Relaxed crystal structures

Tl3CrF6 (Fm-3m), relaxed in r2SCAN+U:
{"group": "Fm-3m", "cell": {"a": 8.996}, "sites": [["Tl", "4a", 0, 0, 0], ["Tl", "8c", 0.25, 0.25, 0.25], ["Cr", "4b", 0.5, 0.5, 0.5], ["F", "24e", 0.2877, 0, 0]]}

Tl2AuCrF6 (Fm-3m), relaxed in r2SCAN+U:
{"group": "Fm-3m", "cell": {"a": 8.686}, "sites": [["Au", "4a", 0, 0, 0], ["Tl", "8c", 0.25, 0.25, 0.25], ["Cr", "4b", 0.5, 0.5, 0.5], ["F", "24e", 0.2796, 0, 0]]}

Cs2ScCrF6 (Fm-3m), relaxed in r2SCAN+U:
{"group": "Fm-3m", "cell": {"a": 8.895}, "sites": [["Sc", "4a", 0, 0, 0], ["Cs", "8c", 0.25, 0.25, 0.25], ["Cr", "4b", 0.5, 0.5, 0.5], ["F", "24e", 0.2284, 0, 0]]}

Cs2AlCrF6 (Fm-3m), relaxed in r2SCAN+U:
{"group": "Fm-3m", "cell": {"a": 8.657}, "sites": [["Al", "4a", 0, 0, 0], ["Cs", "8c", 0.25, 0.25, 0.25], ["Cr", "4b", 0.5, 0.5, 0.5], ["F", "24e", 0.2117, 0, 0]]}

Cs2BiCrF6 (I4/mmm), relaxed in r2SCAN+U:
{"group": "I4/mmm", "cell": {"a": 6.978, "c": 8.507}, "sites": [["Cs", "4d", 0, 0.5, 0.25], ["Bi", "2a", 0, 0, 0], ["Cr", "2b", 0, 0, 0.5], ["F", "4e", 0, 0, 0.2712], ["F", "8h", 0.3066, 0.3066, 0]]}

Cs2TlCrF6 (Fm-3m), relaxed in r2SCAN+U:
{"group": "Fm-3m", "cell": {"a": 9.172}, "sites": [["Cs", "8c", 0.25, 0.25, 0.25], ["Tl", "4a", 0, 0, 0], ["Cr", "4b", 0.5, 0.5, 0.5], ["F", "24e", 0.2905, 0, 0]]}

Tl2ScCrF6 (I4/mmm), relaxed in r2SCAN+U:
{"group": "I4/mmm", "cell": {"a": 6.415, "c": 8.103}, "sites": [["Tl", "4d", 0, 0.5, 0.25], ["Sc", "2a", 0, 0, 0], ["Cr", "2b", 0, 0, 0.5], ["F", "4e", 0, 0, 0.2508], ["F", "8h", 0.2216, 0.2216, 0]]}

Rb2ScCrF6 (I4/mmm), relaxed in r2SCAN+U:
{"group": "I4/mmm", "cell": {"a": 6.469, "c": 8.161}, "sites": [["Rb", "4d", 0, 0.5, 0.25], ["Sc", "2a", 0, 0, 0], ["Cr", "2b", 0, 0, 0.5], ["F", "4e", 0, 0, 0.2491], ["F", "8h", 0.2193, 0.2193, 0]]}

Tl2AlCrF6 (I4/mmm), relaxed in r2SCAN+U:
{"group": "I4/mmm", "cell": {"a": 6.313, "c": 7.72}, "sites": [["Tl", "4d", 0, 0.5, 0.25], ["Al", "2a", 0, 0, 0], ["Cr", "2b", 0, 0, 0.5], ["F", "4e", 0, 0, 0.2387], ["F", "8h", 0.2019, 0.2019, 0]]}

LiAu2CrF6 (Fm-3m), relaxed in r2SCAN+U:
{"group": "Fm-3m", "cell": {"a": 7.811}, "sites": [["Li", "4a", 0, 0, 0], ["Au", "8c", 0.25, 0.25, 0.25], ["Cr", "4b", 0.5, 0.5, 0.5], ["F", "24e", 0.2555, 0, 0]]}

Tl2InCrF6 (Fm-3m), relaxed in r2SCAN+U:
{"group": "Fm-3m", "cell": {"a": 8.892}, "sites": [["In", "4a", 0, 0, 0], ["Tl", "8c", 0.25, 0.25, 0.25], ["Cr", "4b", 0.5, 0.5, 0.5], ["F", "24e", 0.2845, 0, 0]]}

Tl2AlCrF6 (I4/mmm), relaxed in r2SCANh:
{"group": "I4/mmm", "cell": {"a": 6.328, "c": 7.684}, "sites": [["Tl", "4d", 0, 0.5, 0.25], ["Al", "2a", 0, 0, 0], ["Cr", "2b", 0, 0, 0.5], ["F", "4e", 0, 0, 0.2394], ["F", "8h", 0.2007, 0.2007, 0]]}
